Relaxed structures from a DFT study of F on O's site in amorphous In-Ga-Zn oxide (In:Ga:Zn = 1:2:1)

They can include metastable forms and reference structures, such as a clean host or a free molecule. Learned potentials proposed many of the starting structures, and made any amorphous part.

A periodic cell (Ga36In18O99Zn18), relaxed in r2SCAN:
171
Lattice="12.9293 0 0 0 12.9293 0 0 0 12.9293" pbc="T T T"
In 5.593 5.274 0.234
Zn 12.484 7.436 0.284
O 6.203 11.213 0.266
In 9.362 5.762 0.523
Ga 4.735 12.429 0.477
O 4.433 7.463 0.709
Ga 2.468 10.73 0.714
Ga 7.909 11.944 0.667
O 0.862 4.107 0.843
O 3.644 4.725 1.034
O 11.392 8.985 0.974
In 5.379 9.318 0.987
O 0.659 0.581 1.055
Ga 11.988 1.448 1.298
O 10.275 0.873 1.381
O 5.035 0.988 1.517
In 2.646 6.662 1.542
O 9.14 7.574 1.516
O 0.971 7.784 1.469
O 4.069 10.858 1.719
O 1.189 10.749 2.007
O 6.11 4.885 2.274
O 7.521 2.224 2.441
O 9.205 4.83 2.42
O 7.856 12.393 2.476
Ga 10.433 8.65 2.551
Ga 0.796 12.474 2.559
Ga 0.852 3.627 2.695
Zn 0.449 9.097 2.745
O 12.343 2.447 2.813
Zn 7.776 8.043 2.77
Zn 9.112 1.173 2.862
Ga 7.614 3.996 2.873
O 6.014 8.668 2.852
O 8.951 9.716 2.894
Ga 6.111 1.145 3.055
O 2.482 2.951 3.239
In 4.238 4.43 3.23
O 11.109 7.067 3.432
O 3.178 6.186 3.48
Zn 3.688 11.508 3.505
O 12.189 12.707 3.511
O 0.42 5.07 3.704
O 4.937 2.54 3.838
Ga 9.695 5.907 3.803
O 11.715 9.526 3.808
Ga 8.349 11.145 3.801
O 2.159 12.833 3.773
O 4.731 0.086 4.105
Ga 3.286 1.482 4.076
O 8.444 7.146 4.37
Ga 11.807 1.487 4.471
O 9.976 1.676 4.532
O 0.938 8.127 4.462
Ga 5.689 9.289 4.558
O 7.697 4.11 4.721
O 3.979 10.003 4.66
O 6.751 10.792 4.691
O 7.035 1.039 4.901
Ga 12.008 7.823 4.907
In 1.731 6.082 5.036
In 11.594 11.254 5.019
O 9.549 11.849 4.979
Zn 12.029 4.656 5.09
O 10.188 4.964 5.286
O 12.609 2.868 5.465
In 6.128 3.008 5.518
O 4.832 4.808 5.5
In 2.332 9.239 5.604
O 0.863 10.754 5.789
In 5.958 12.376 5.789
Zn 1.308 12.703 5.753
O 2.453 1.494 5.898
O 6.022 8.149 5.946
O 12.281 0.313 5.999
In 8.827 0.699 6.012
Zn 4.888 6.614 6.04
O 12.682 6.368 6.053
Ga 8.86 7.572 6.087
O 2.999 7.333 6.247
O 10.682 8.183 6.196
Ga 8.723 4.348 6.325
O 2.042 4.43 6.358
Ga 1.168 2.849 6.47
O 4.766 2.351 7.019
O 8.185 6.066 6.982
Zn 3.77 4.162 7.066
O 4.422 12.297 7.13
O 7.421 3.035 7.163
O 8.316 8.924 7.203
O 11.351 11.095 7.179
O 7.535 12.386 7.193
Ga 3.58 0.965 7.404
Ga 11.38 0.004 7.615
O 9.931 1.138 7.762
Ga 6.582 8.3 7.829
O 2.748 9.594 7.755
O 1.753 12.559 7.767
O 9.652 4.186 8.007
In 12.315 6.875 8.016
In 10.3 9.343 8.005
In 0.726 10.729 7.977
O 4.894 7.142 8.123
O 0.844 2.523 8.249
Ga 3.086 7.74 8.213
Zn 4.332 10.7 8.2
O 6.156 10.009 8.477
Ga 6.083 3.052 8.552
O 1.501 6.836 8.575
O 12.436 9.073 8.597
Ga 7.612 11.213 8.564
Ga 8.536 5.689 8.796
O 4.415 4.13 8.92
O 10.427 7.307 8.912
Ga 9.771 2.63 8.961
Ga 1.169 0.846 9.071
O 12.357 12.887 9.136
O 3.063 1.349 9.197
O 7.327 7.234 9.249
O 9.314 10.749 9.2
O 5.82 1.452 9.375
O 7.023 4.509 9.489
Zn 5.446 5.793 9.473
Zn 12.901 3.708 9.56
O 12.253 5.558 9.753
O 11.369 2.587 9.877
Zn 3.166 3.158 10.104
Zn 4.295 0.25 10.175
O 3.204 8.227 10.178
O 1.134 10.526 10.177
O 4.178 11.165 10.162
O 7.347 11.841 10.326
O 8.578 2.407 10.428
O 9.236 5.422 10.499
In 1.203 6.354 10.544
Ga 12.587 9.442 10.454
Ga 11.912 1.037 10.744
Ga 10.749 6.538 10.668
Ga 2.816 10.002 10.668
O 1.577 4.221 10.777
In 7.08 0.932 10.865
O 0.826 1.092 10.904
Ga 9.685 11.454 10.885
Zn 5.986 10.684 11.079
O 10.349 0.197 11.226
O 12.662 7.798 11.247
O 11.155 10.257 11.232
Ga 7.879 4.134 11.27
O 5.07 6.22 11.293
In 7.456 7.573 11.267
O 9.555 7.869 11.626
O 5.189 0.469 11.828
Ga 3.889 7.526 11.803
O 5.964 8.908 11.843
O 3.177 2.592 12.136
O 6.234 3.497 12.113
O 2.363 6.299 12.262
O 2.963 9.461 12.433
Zn 1.915 1.018 12.492
In 9.582 1.827 12.54
O 11.747 2.286 12.547
O 7.483 5.945 12.518
Ga 2.35 4.234 12.629
O 11.349 5.87 12.565
Ga 10.182 9.312 12.582
O 8.988 10.773 12.566
O 7.907 0.612 12.721
O 9.091 3.804 12.706
Zn 12.123 4.136 12.713
O 2.927 12.31 12.809
Zn 5.038 2.212 12.851

A periodic cell (FGa36In18O98Zn18, charge +1), relaxed in r2SCAN:
171
Lattice="12.9293 0 0 0 12.9293 0 0 0 12.9293" pbc="T T T"
In 5.595 5.251 0.229
O 6.181 11.231 0.197
Zn 12.497 7.424 0.302
Ga 4.723 12.446 0.459
In 9.39 5.724 0.559
O 4.44 7.434 0.649
Ga 2.456 10.758 0.721
Ga 7.888 11.936 0.657
In 5.305 9.34 0.83
O 0.855 4.107 0.854
O 3.631 4.741 1.039
O 11.415 8.991 1.007
O 0.651 0.58 1.051
Ga 11.986 1.456 1.301
O 10.279 0.867 1.388
O 5.008 0.994 1.519
In 2.659 6.68 1.55
O 9.142 7.545 1.523
O 0.987 7.807 1.476
O 4.073 10.89 1.713
O 1.2 10.764 2.036
O 6.107 4.882 2.275
O 7.505 2.215 2.444
O 9.207 4.803 2.45
O 7.833 12.371 2.465
Ga 10.42 8.638 2.558
Ga 0.759 12.488 2.562
Ga 0.837 3.647 2.708
O 6.013 8.693 2.667
O 12.344 2.45 2.821
Zn 7.764 8.021 2.763
Zn 0.437 9.107 2.755
Zn 9.099 1.166 2.854
Ga 7.604 3.983 2.882
O 8.934 9.682 2.922
Ga 6.085 1.15 3.049
In 4.233 4.445 3.234
O 2.473 2.992 3.259
O 3.184 6.214 3.5
O 11.07 7.069 3.465
Zn 3.592 11.577 3.462
O 12.156 12.711 3.516
O 0.397 5.091 3.718
O 4.926 2.549 3.839
Ga 9.655 5.904 3.824
O 11.704 9.526 3.827
Ga 8.334 11.136 3.788
O 2.11 12.884 3.783
O 4.697 0.094 4.105
Ga 3.266 1.517 4.088
Ga 5.556 9.426 4.243
O 8.36 7.109 4.385
Ga 11.79 1.502 4.474
O 9.958 1.687 4.531
O 0.922 8.138 4.486
O 3.877 10.024 4.575
O 7.697 4.1 4.732
O 6.712 10.766 4.668
O 7.02 1.027 4.886
Ga 11.973 7.842 4.925
In 1.713 6.104 5.038
In 11.561 11.267 5.019
O 9.513 11.856 4.969
Zn 12.001 4.678 5.099
O 10.165 5.009 5.334
O 12.585 2.889 5.47
In 6.13 2.99 5.516
O 4.848 4.8 5.501
F 5.88 8.138 5.544
In 2.291 9.262 5.63
O 0.84 10.777 5.832
In 5.94 12.376 5.765
Zn 1.284 12.729 5.757
O 2.441 1.522 5.901
O 12.265 0.325 6.004
In 8.812 0.713 6.007
O 12.661 6.404 6.07
Zn 4.816 6.565 6.107
Ga 8.814 7.507 6.102
O 10.594 8.198 6.186
Ga 8.711 4.327 6.347
O 3.007 7.358 6.286
O 2.038 4.455 6.362
Ga 1.152 2.874 6.464
O 4.767 2.337 7.015
O 8.14 6.031 7.038
Zn 3.762 4.117 7.05
O 4.432 12.296 7.127
O 7.44 2.994 7.157
O 8.164 8.841 7.19
O 11.288 11.097 7.163
O 7.521 12.373 7.164
Ga 3.563 0.956 7.401
Ga 11.364 12.928 7.614
O 9.907 1.112 7.778
O 2.77 9.631 7.757
O 1.795 12.592 7.767
O 9.668 4.164 8.021
In 12.332 6.893 8.036
O 5.027 7.259 8.039
In 10.283 9.329 7.984
In 0.717 10.783 8.016
O 0.837 2.537 8.24
Ga 3.107 7.801 8.235
Ga 6.656 8.316 8.154
Zn 4.335 10.74 8.231
Ga 6.105 3.042 8.546
O 1.529 6.884 8.608
O 12.426 9.098 8.59
O 6.176 10.053 8.616
Ga 7.628 11.283 8.581
Ga 8.599 5.645 8.835
O 4.458 4.163 8.887
O 10.42 7.304 8.908
Ga 9.778 2.605 8.974
Ga 1.181 0.875 9.066
O 12.393 12.834 9.106
O 3.072 1.396 9.195
O 9.278 10.67 9.2
O 5.842 1.442 9.367
O 7.358 7.171 9.418
O 7.071 4.48 9.498
Zn 5.531 5.785 9.482
Zn 12.893 3.692 9.568
O 12.255 5.551 9.741
O 11.389 2.538 9.859
Zn 3.198 3.205 10.1
Zn 4.289 0.294 10.18
O 3.302 8.263 10.164
O 1.16 10.493 10.192
O 4.193 11.205 10.178
O 7.456 11.903 10.36
O 8.604 2.41 10.454
O 9.291 5.417 10.54
In 1.174 6.328 10.548
Ga 12.577 9.449 10.452
Ga 11.918 0.988 10.734
Ga 10.787 6.56 10.693
Ga 2.855 10.021 10.697
O 1.581 4.216 10.774
In 7.066 0.993 10.911
O 0.826 1.073 10.894
Ga 9.613 11.46 10.874
Zn 6.032 10.708 11.023
O 10.341 0.181 11.203
O 12.623 7.792 11.238
O 11.167 10.309 11.225
Ga 7.91 4.135 11.296
O 4.978 6.09 11.271
In 7.589 7.622 11.402
O 9.647 7.901 11.656
O 5.178 0.506 11.829
Ga 3.86 7.435 11.766
O 6.026 8.912 11.774
O 3.175 2.606 12.138
O 6.263 3.468 12.118
O 2.312 6.316 12.268
Zn 1.906 1.033 12.491
In 9.599 1.807 12.537
O 11.755 2.272 12.541
O 7.495 5.92 12.531
O 3.023 9.487 12.46
Ga 2.339 4.234 12.64
O 11.375 5.863 12.591
Ga 10.253 9.371 12.593
O 8.979 10.757 12.575
O 7.91 0.618 12.745
O 9.113 3.787 12.733
Zn 12.118 4.118 12.723
O 2.915 12.32 12.79
Zn 5.02 2.231 12.874

A periodic cell (FGa36In18O98Zn18, charge +1), relaxed in HSE06:
171
Lattice="12.9293 0 0 0 12.9293 0 0 0 12.9293" pbc="T T T"
In 5.602 5.257 0.245
O 6.187 11.242 0.187
Zn 12.496 7.44 0.289
Ga 4.739 12.457 0.457
In 9.396 5.709 0.568
Ga 7.899 11.942 0.627
O 4.421 7.458 0.654
Ga 2.477 10.775 0.725
In 5.316 9.348 0.82
O 0.856 4.12 0.872
O 0.636 0.567 1.046
O 3.632 4.763 1.04
O 11.398 8.987 1.006
Ga 11.99 1.469 1.291
O 10.285 0.894 1.374
O 5.01 0.998 1.523
O 0.983 7.782 1.486
In 2.663 6.687 1.555
O 9.149 7.498 1.559
O 4.094 10.902 1.708
O 1.216 10.764 2.031
O 6.093 4.873 2.286
O 7.866 12.347 2.429
O 7.49 2.21 2.467
O 9.191 4.794 2.458
Ga 10.418 8.617 2.558
O 6.024 8.708 2.648
Ga 0.751 12.481 2.555
Ga 0.833 3.654 2.724
Zn 9.089 1.145 2.837
O 12.363 2.432 2.824
Zn 7.763 7.996 2.79
Zn 0.443 9.102 2.752
Ga 7.592 3.977 2.896
O 8.933 9.645 2.939
Ga 6.052 1.182 3.064
In 4.223 4.451 3.24
O 2.472 2.999 3.259
O 3.16 6.201 3.5
O 11.07 7.064 3.484
Zn 3.595 11.591 3.457
O 12.159 12.694 3.52
O 0.385 5.079 3.749
Ga 9.654 5.9 3.824
O 11.708 9.519 3.828
Ga 8.313 11.114 3.751
O 2.102 12.887 3.772
O 4.908 2.563 3.857
O 4.685 0.114 4.115
Ga 3.246 1.523 4.096
Ga 5.539 9.434 4.215
O 8.362 7.09 4.413
Ga 11.785 1.494 4.471
O 9.957 1.659 4.521
O 0.919 8.138 4.496
O 3.855 10.011 4.543
O 6.683 10.784 4.632
O 7.676 4.087 4.742
O 7.009 1.037 4.909
Ga 11.972 7.843 4.933
O 9.492 11.851 4.91
In 1.699 6.104 5.043
In 11.527 11.261 4.996
Zn 11.992 4.676 5.139
O 10.148 4.995 5.331
O 12.57 2.876 5.482
In 6.106 2.995 5.532
O 4.831 4.807 5.505
F 5.859 8.146 5.508
In 2.297 9.253 5.623
Zn 1.267 12.717 5.743
In 5.944 12.382 5.759
O 2.425 1.521 5.896
O 0.861 10.761 5.875
O 12.263 0.311 5.991
In 8.822 0.662 5.975
O 12.661 6.418 6.095
Zn 4.803 6.579 6.097
Ga 8.829 7.497 6.123
O 10.597 8.196 6.193
Ga 8.689 4.33 6.343
O 2.987 7.36 6.296
O 2.019 4.456 6.361
Ga 1.143 2.871 6.46
O 4.735 2.334 7.019
Zn 3.746 4.114 7.044
O 8.15 6.026 7.06
O 11.183 11.108 7.092
O 4.45 12.301 7.125
O 7.531 12.34 7.142
O 7.369 3.061 7.177
O 8.166 8.822 7.204
Ga 3.545 0.943 7.4
Ga 11.358 12.899 7.592
O 9.898 1.09 7.751
O 2.815 9.634 7.754
O 1.818 12.613 7.76
O 9.624 4.126 8.021
O 5.024 7.262 8.033
In 10.307 9.354 7.971
In 0.842 10.772 8.035
In 12.368 6.942 8.05
O 0.848 2.546 8.241
Ga 3.124 7.81 8.248
Ga 6.665 8.303 8.169
Zn 4.382 10.748 8.238
Ga 6.059 3.043 8.555
O 1.54 6.919 8.645
O 12.472 9.176 8.566
O 6.204 10.041 8.628
Ga 7.65 11.274 8.573
Ga 8.516 5.558 8.844
O 4.436 4.166 8.894
O 10.514 7.404 8.938
Ga 9.766 2.568 8.96
Ga 1.181 0.884 9.056
O 12.402 12.828 9.072
O 3.072 1.39 9.202
O 9.295 10.671 9.201
O 5.845 1.443 9.375
O 7.327 7.143 9.431
Zn 12.867 3.702 9.547
O 7.039 4.46 9.543
Zn 5.505 5.785 9.506
O 12.252 5.565 9.725
O 11.383 2.517 9.832
Zn 3.161 3.202 10.102
Zn 4.305 0.297 10.182
O 3.344 8.276 10.176
O 1.202 10.492 10.2
O 4.219 11.206 10.182
O 7.468 11.906 10.341
Ga 12.601 9.463 10.434
O 8.603 2.402 10.453
O 9.278 5.442 10.518
In 1.154 6.317 10.558
Ga 11.922 0.973 10.698
Ga 10.773 6.578 10.673
Ga 2.891 10.023 10.712
O 1.554 4.22 10.792
In 7.079 0.98 10.897
O 0.818 1.051 10.881
Ga 9.636 11.459 10.864
Zn 6.063 10.697 11.022
O 10.357 0.18 11.189
O 12.654 7.813 11.231
O 11.192 10.312 11.219
Ga 7.901 4.127 11.323
O 4.986 6.098 11.302
In 7.603 7.595 11.401
O 9.643 7.911 11.66
O 5.195 0.522 11.833
Ga 3.844 7.423 11.779
O 6.092 8.916 11.805
O 3.158 2.618 12.146
O 6.266 3.485 12.162
O 2.306 6.315 12.262
Zn 1.893 1.026 12.486
In 9.618 1.809 12.519
O 11.76 2.29 12.538
O 7.506 5.912 12.544
O 3.037 9.504 12.471
O 11.365 5.874 12.576
Ga 10.268 9.382 12.575
O 9.001 10.768 12.557
O 7.936 0.62 12.718
O 9.137 3.787 12.716
Zn 12.127 4.134 12.731
Ga 2.333 4.241 12.655
O 2.931 12.333 12.797
Zn 5.008 2.235 12.868

A periodic cell (Ga36In18O99Zn18), relaxed in HSE06:
171
Lattice="12.9293 0 0 0 12.9293 0 0 0 12.9293" pbc="T T T"
In 5.599 5.277 0.242
Zn 12.489 7.453 0.271
O 6.214 11.224 0.266
In 9.364 5.747 0.53
Ga 4.752 12.439 0.477
Ga 7.926 11.948 0.639
O 4.41 7.497 0.714
Ga 2.487 10.739 0.715
O 0.862 4.119 0.86
O 0.645 0.565 1.046
O 3.646 4.75 1.034
O 11.373 8.977 0.973
In 5.398 9.324 0.987
Ga 11.996 1.464 1.282
O 10.284 0.904 1.361
O 5.037 0.991 1.522
In 2.651 6.672 1.549
O 0.965 7.758 1.485
O 9.146 7.523 1.553
O 4.089 10.862 1.711
O 1.208 10.746 2.004
O 6.099 4.875 2.279
O 9.19 4.817 2.427
O 7.914 12.36 2.445
O 7.504 2.217 2.462
Ga 0.789 12.465 2.549
Ga 10.432 8.625 2.552
Ga 0.848 3.635 2.71
Zn 0.455 9.093 2.746
Zn 9.102 1.15 2.839
O 12.364 2.429 2.814
Zn 7.78 8.012 2.806
O 6.025 8.674 2.846
Ga 7.602 3.988 2.886
O 8.952 9.671 2.918
Ga 6.075 1.181 3.073
O 2.482 2.959 3.236
In 4.231 4.438 3.236
O 3.154 6.172 3.48
O 11.108 7.059 3.452
Zn 3.695 11.516 3.498
O 12.197 12.687 3.517
O 0.408 5.059 3.734
Ga 9.694 5.897 3.801
O 11.718 9.518 3.809
Ga 8.343 11.12 3.777
O 2.156 12.836 3.757
O 4.918 2.554 3.855
O 4.721 0.104 4.113
Ga 3.265 1.487 4.08
O 8.45 7.122 4.402
Ga 11.803 1.476 4.464
O 9.974 1.638 4.516
O 0.936 8.128 4.475
Ga 5.683 9.295 4.55
O 3.965 9.99 4.636
O 7.677 4.093 4.729
O 6.731 10.807 4.665
O 7.025 1.048 4.922
Ga 12.01 7.822 4.914
In 1.718 6.082 5.041
In 11.58 11.244 5.008
O 9.541 11.824 4.95
Zn 12.02 4.653 5.129
O 10.171 4.949 5.285
O 12.592 2.854 5.473
In 6.101 3.015 5.536
O 4.819 4.816 5.5
In 2.339 9.231 5.601
Zn 1.292 12.695 5.734
O 0.879 10.74 5.811
In 5.962 12.383 5.784
O 2.435 1.492 5.889
O 6.008 8.166 5.947
O 12.278 0.303 5.987
In 8.837 0.649 5.98
Zn 4.875 6.626 6.045
O 12.68 6.378 6.077
Ga 8.887 7.56 6.109
O 10.691 8.186 6.205
Ga 8.698 4.354 6.32
O 2.979 7.332 6.254
O 2.023 4.428 6.353
Ga 1.158 2.846 6.463
O 4.729 2.348 7.021
O 8.189 6.064 6.999
Zn 3.753 4.159 7.058
O 11.307 11.101 7.14
O 4.437 12.301 7.125
O 7.345 3.107 7.184
O 8.33 8.906 7.219
O 7.545 12.36 7.17
Ga 3.558 0.95 7.399
Ga 11.377 12.921 7.597
O 9.921 1.122 7.734
O 2.777 9.595 7.748
Ga 6.593 8.293 7.828
O 1.765 12.575 7.754
O 9.603 4.155 8.007
In 12.344 6.92 8.03
In 10.317 9.367 7.999
In 0.799 10.728 7.977
O 4.886 7.135 8.119
O 0.857 2.532 8.247
Ga 3.093 7.749 8.223
Zn 4.363 10.705 8.203
O 6.178 10 8.472
Ga 6.035 3.059 8.563
O 1.509 6.861 8.607
O 12.477 9.129 8.575
Ga 7.622 11.211 8.56
Ga 8.446 5.617 8.802
Ga 9.757 2.602 8.947
O 4.389 4.133 8.925
O 10.509 7.397 8.943
Ga 1.169 0.852 9.061
O 12.363 12.896 9.109
O 3.063 1.338 9.2
O 9.324 10.76 9.204
O 7.299 7.214 9.257
O 5.82 1.461 9.387
Zn 12.88 3.717 9.537
O 6.988 4.498 9.533
Zn 5.412 5.801 9.498
O 12.247 5.57 9.74
O 11.361 2.577 9.848
Zn 3.13 3.152 10.104
Zn 4.316 0.249 10.173
O 3.243 8.244 10.185
O 1.168 10.534 10.167
O 4.199 11.164 10.165
O 7.326 11.851 10.3
O 8.576 2.399 10.426
Ga 12.62 9.449 10.436
O 9.217 5.443 10.475
In 1.183 6.339 10.553
Ga 10.729 6.545 10.649
Ga 11.921 1.042 10.719
Ga 2.84 10.007 10.673
O 1.55 4.224 10.795
In 7.087 0.924 10.856
O 0.825 1.081 10.891
Ga 9.735 11.456 10.876
Zn 6.01 10.673 11.086
O 10.373 0.201 11.215
O 12.712 7.821 11.248
O 11.19 10.257 11.225
Ga 7.87 4.132 11.29
O 5.059 6.227 11.323
In 7.479 7.561 11.265
O 9.556 7.88 11.629
O 5.202 0.483 11.834
Ga 3.858 7.515 11.817
O 6.043 8.914 11.882
O 3.161 2.606 12.144
O 6.239 3.509 12.151
O 2.35 6.3 12.26
O 2.955 9.472 12.432
Zn 1.907 1.01 12.488
In 9.598 1.831 12.52
O 11.755 2.304 12.536
O 7.491 5.938 12.517
O 11.336 5.881 12.546
O 9.017 10.786 12.542
Ga 2.345 4.242 12.643
Ga 10.201 9.323 12.561
O 7.935 0.612 12.695
O 9.111 3.805 12.688
Zn 12.134 4.155 12.716
Zn 5.025 2.215 12.847
O 2.944 12.319 12.82

A periodic cell (FGa36In18O98Zn18, charge -1), relaxed in r2SCAN:
171
Lattice="12.9293 0 0 0 12.9293 0 0 0 12.9293" pbc="T T T"
O 6.175 11.25 0.108
In 5.6 5.242 0.212
Zn 12.514 7.447 0.287
Ga 4.704 12.452 0.411
In 9.378 5.741 0.541
O 4.408 7.457 0.669
Ga 2.433 10.794 0.674
Ga 7.846 11.969 0.652
O 0.873 4.099 0.853
In 5.325 9.359 0.871
O 3.639 4.737 1.045
O 11.425 8.994 0.993
O 0.667 0.612 1.071
Ga 11.987 1.462 1.323
O 10.279 0.873 1.413
O 5.033 0.979 1.499
O 9.165 7.542 1.52
O 0.975 7.786 1.507
In 2.665 6.685 1.569
O 4.065 10.944 1.625
O 1.177 10.775 1.994
O 6.114 4.828 2.244
O 9.204 4.812 2.436
O 7.527 2.178 2.497
Ga 10.443 8.638 2.549
O 7.737 12.369 2.479
Ga 0.788 12.494 2.573
Ga 0.862 3.63 2.707
Zn 7.768 8.068 2.723
O 6.057 8.763 2.655
O 12.338 2.469 2.836
Zn 0.469 9.119 2.774
O 8.978 9.721 2.841
Zn 9.116 1.125 2.9
Ga 7.619 3.958 2.87
Ga 6.122 1.051 3.056
In 4.236 4.391 3.219
O 2.487 2.943 3.25
Zn 3.674 11.499 3.442
O 3.218 6.197 3.51
O 11.08 7.065 3.463
O 12.171 12.726 3.511
O 0.434 5.082 3.712
O 4.944 2.493 3.83
Ga 9.652 5.911 3.818
O 11.711 9.529 3.821
Ga 8.247 11.069 3.775
O 2.143 12.848 3.79
O 4.727 0.032 4.099
Ga 3.3 1.459 4.083
O 8.377 7.145 4.358
O 3.847 9.9 4.413
Ga 11.809 1.505 4.5
O 0.911 8.129 4.495
Ga 5.539 9.005 4.48
O 9.973 1.662 4.571
O 6.668 10.583 4.616
O 7.715 4.094 4.717
O 6.988 0.94 4.94
Ga 11.968 7.846 4.927
O 9.472 11.839 4.907
In 11.539 11.277 4.998
Zn 12.023 4.665 5.083
In 1.72 6.113 5.051
O 10.181 4.962 5.288
Zn 4.918 6.819 5.33
O 4.893 4.882 5.398
O 12.644 2.887 5.468
In 6.156 2.973 5.487
In 2.339 9.26 5.603
O 0.834 10.757 5.799
In 5.945 12.148 5.759
Zn 1.312 12.702 5.786
O 2.485 1.502 5.913
O 12.274 0.319 6.006
In 8.786 0.663 6.02
O 12.637 6.394 6.064
Ga 8.764 7.553 6.09
O 3.06 7.332 6.225
O 10.569 8.213 6.173
Ga 8.73 4.333 6.345
O 2.085 4.463 6.348
Ga 1.217 2.881 6.466
F 5.375 9.674 6.805
O 4.792 2.473 7.008
Zn 3.869 4.35 6.999
O 8.187 6.041 7.003
O 7.459 3.017 7.146
O 11.261 11.102 7.133
O 8.115 8.881 7.179
O 7.531 12.291 7.177
O 4.466 12.364 7.164
Ga 3.674 1.055 7.388
Ga 11.362 12.922 7.614
O 9.902 1.12 7.777
O 2.691 9.596 7.765
O 1.737 12.538 7.782
O 9.691 4.195 8.017
In 12.318 6.893 8.031
In 10.243 9.336 7.971
In 0.736 10.706 7.983
Ga 3.141 7.755 8.147
Ga 6.535 8.456 8.14
O 0.839 2.542 8.23
O 4.991 7.331 8.199
Zn 4.343 10.717 8.185
Ga 6.11 3.105 8.533
O 1.526 6.864 8.528
O 12.373 9.09 8.6
Ga 7.707 11.332 8.675
Ga 8.63 5.744 8.816
O 4.457 4.227 8.878
O 10.384 7.283 8.891
Ga 1.179 0.865 9.04
Ga 9.786 2.635 8.962
O 6.378 10.082 9.068
O 12.349 12.897 9.128
O 3.078 1.404 9.158
O 9.378 10.728 9.223
O 5.842 1.492 9.35
O 7.385 7.231 9.355
O 7.076 4.532 9.487
Zn 5.531 5.864 9.465
Zn 12.923 3.722 9.566
O 12.278 5.588 9.751
O 11.387 2.601 9.876
Zn 4.282 0.26 10.131
Zn 3.206 3.233 10.057
O 4.14 11.18 10.123
O 3.159 8.195 10.202
O 1.116 10.507 10.181
O 8.614 2.442 10.443
O 7.621 12.03 10.435
O 9.3 5.44 10.534
In 1.239 6.404 10.506
Ga 12.534 9.482 10.46
Ga 11.921 1.04 10.727
O 1.606 4.262 10.733
Ga 10.803 6.574 10.699
Ga 2.809 9.994 10.661
O 0.832 1.129 10.874
In 7.043 1.076 10.935
Ga 9.598 11.532 10.918
Zn 6.072 10.664 10.986
O 12.62 7.811 11.226
O 10.38 0.227 11.276
Ga 7.92 4.165 11.261
O 4.947 6.072 11.283
In 7.57 7.638 11.347
O 11.161 10.351 11.275
O 9.635 7.928 11.646
O 5.147 0.53 11.788
Ga 3.876 7.462 11.785
O 5.972 8.862 11.815
O 3.173 2.644 12.121
O 6.277 3.445 12.096
O 2.29 6.305 12.292
O 2.952 9.499 12.436
Zn 1.897 1.079 12.479
O 7.488 5.935 12.499
In 9.598 1.829 12.565
O 11.756 2.305 12.576
Ga 2.343 4.28 12.615
O 11.375 5.881 12.593
Ga 10.231 9.392 12.609
O 8.98 10.793 12.619
O 9.1 3.807 12.726
Zn 12.13 4.146 12.742
O 2.887 12.358 12.736
O 7.885 0.678 12.787
Zn 4.998 2.241 12.876
